Relaxed surfaces of TbBiO3 (R-3)

Miller indices refer to the conventional cell with roughly a = 6.1 Å, c = 14.9 Å. A slab's termination, or an adsorbate's site, needn't be the most stable one. Unless it was free, the lattice is the bulk crystal's, which may come from another functional.

A (0001) slab (6 Bi, 18 O and 6 Tb atoms), relaxed in r2SCAN:
30
Lattice="6.0554 0 0 -3.0277 5.2441 0 0 0 29.4234" pbc="T T F"
Bi 0 0 7.904
O 1.856 0.079 8.862
O 5.059 1.568 8.862
O 2.168 3.598 8.862
Tb 0 3.496 9.629
Tb 3.028 1.748 10.143
O 1.106 2.247 11.217
O -1.635 3.163 11.217
O 0.529 5.079 11.217
Bi 0 0 11.959
Bi 0 3.496 12.77
O 1.605 0.14 13.497
O 5.132 1.319 13.497
O 2.347 3.784 13.497
Tb 3.028 1.748 14.202
Tb 0 0 15.222
O 3.952 0.429 15.926
O 1.423 1.608 15.926
O 3.708 3.208 15.926
Bi 0 3.496 16.653
Bi 3.028 1.748 17.465
O -0.529 1.914 18.207
O 1.635 3.829 18.207
O -1.106 4.746 18.207
Tb 0 0 19.28
Tb 0 3.496 19.795
O 4.024 0.18 20.561
O 1.172 1.669 20.561
O 3.888 3.395 20.561
Bi 3.028 1.748 21.52
